Relaxed surfaces of Ba5Ag6C32 (P2/m)

Miller indices refer to the conventional cell with roughly a = 8.6 Å, b = 4.9 Å, c = 15.9 Å, beta = 100.2°. A slab's termination, or an adsorbate's site, needn't be the most stable one. Unless it was free, the lattice is the bulk crystal's, which may come from another functional.

A (001) slab (12 Ag, 10 Ba and 64 C atoms), relaxed in r2SCAN:
86
Lattice="4.9441 0 0 0 17.1134 0 0 0 31.6198" pbc="T T F"
Ba 0 16.96 8.061
C 1.237 4.868 10.423
C 3.707 4.868 10.423
C 0 5.582 10.413
C 2.472 5.582 10.441
C 0 7.002 10.431
C 2.472 7.002 10.409
C 1.236 7.716 10.405
C 3.708 7.716 10.405
C 1.236 9.137 10.401
C 3.708 9.137 10.401
C 0 9.851 10.433
C 2.472 9.851 10.406
C 0 11.271 10.428
C 1.236 11.985 10.437
C 3.708 11.985 10.437
C 1.237 0.594 10.547
C 3.707 0.594 10.547
C 2.472 1.307 10.483
C 0 2.735 10.466
C 2.472 2.735 10.505
C 1.237 3.446 10.452
C 3.707 3.446 10.452
C 2.472 11.271 10.451
C 1.238 13.406 10.458
C 3.707 13.406 10.458
C 0 14.118 10.466
C 2.472 14.117 10.514
C 2.472 15.546 10.499
C 0 1.308 10.579
C 0 15.544 10.587
C 1.238 16.258 10.557
C 3.706 16.258 10.557
Ba 0 4.209 13.192
Ba 2.472 8.528 13.196
Ba 0 12.838 13.21
Ba 2.472 17.074 13.22
Ag 2.472 5.7 15.144
Ag 0 1.421 15.2
Ag 0 9.99 15.155
Ag 2.472 14.26 15.197
Ag 2.472 2.873 15.81
Ag 0 7.152 15.767
Ag 2.472 11.43 15.81
Ag 0 15.707 15.853
Ag 0 4.326 16.42
Ag 2.472 8.6 16.423
Ag 2.472 0.046 16.475
Ag 0 12.869 16.465
Ba 0 1.538 18.428
Ba 2.472 5.786 18.4
Ba 0 10.022 18.41
Ba 2.472 14.332 18.424
C 0 4.438 21.04
C 0 7.315 21.032
C 2.472 3.011 21.115
C 2.472 4.439 21.136
C 1.237 5.152 21.073
C 3.707 5.152 21.073
C 1.238 6.601 21.063
C 3.706 6.601 21.063
C 2.472 7.314 21.121
C 2.472 8.743 21.105
C 0 0.164 21.207
C 2.472 0.164 21.179
C 1.237 0.878 21.197
C 3.707 0.878 21.197
C 1.237 2.3 21.167
C 3.707 2.3 21.167
C 0 3.011 21.154
C 0 8.742 21.154
C 1.238 9.454 21.162
C 3.707 9.454 21.162
C 1.236 10.875 21.183
C 3.708 10.875 21.183
C 0 11.589 21.192
C 2.472 11.589 21.169
C 0 13.009 21.187
C 2.472 13.008 21.214
C 1.236 13.723 21.218
C 3.708 13.723 21.218
C 1.236 15.143 21.215
C 3.708 15.143 21.215
C 0 15.858 21.189
C 2.472 15.858 21.211
Ba 0 5.9 23.559

A (001) slab (6 Ag, 5 Ba and 32 C atoms), relaxed in r2SCAN with the first 8 atoms held:
43
Lattice="4.9441 0 0 0 8.5567 0 0 0 29.0726" pbc="T T F"
Ba 2.472 0.026 13.207
Ba 0 4.303 13.19
Ag 0 1.454 15.189
Ag 2.472 5.728 15.175
Ag 2.472 2.873 15.81
Ag 0 7.152 15.81
Ag 2.472 0.018 16.445
Ag 0 4.293 16.431
Ba 0 0.035 8.025
C 1.237 0.76 10.532
C 3.707 0.76 10.532
C 2.472 1.473 10.48
C 0 2.897 10.461
C 2.472 2.897 10.509
C 1.238 3.607 10.462
C 3.706 3.607 10.462
C 1.238 5.025 10.461
C 3.706 5.025 10.461
C 0 5.736 10.462
C 2.472 5.736 10.506
C 2.472 7.16 10.476
C 1.237 7.872 10.531
C 3.707 7.872 10.531
C 0 1.473 10.564
C 0 7.159 10.563
Ba 0 1.428 18.404
Ba 2.472 5.706 18.398
C 1.236 0.677 21.191
C 3.708 0.677 21.191
C 1.236 2.102 21.192
C 3.708 2.102 21.192
C 0 2.816 21.193
C 2.472 2.816 21.163
C 0 4.241 21.164
C 2.472 4.242 21.188
C 1.236 4.955 21.189
C 3.708 4.955 21.189
C 1.236 6.381 21.189
C 3.708 6.381 21.189
C 0 7.094 21.161
C 2.472 7.094 21.191
C 0 8.52 21.189
C 2.472 8.52 21.163
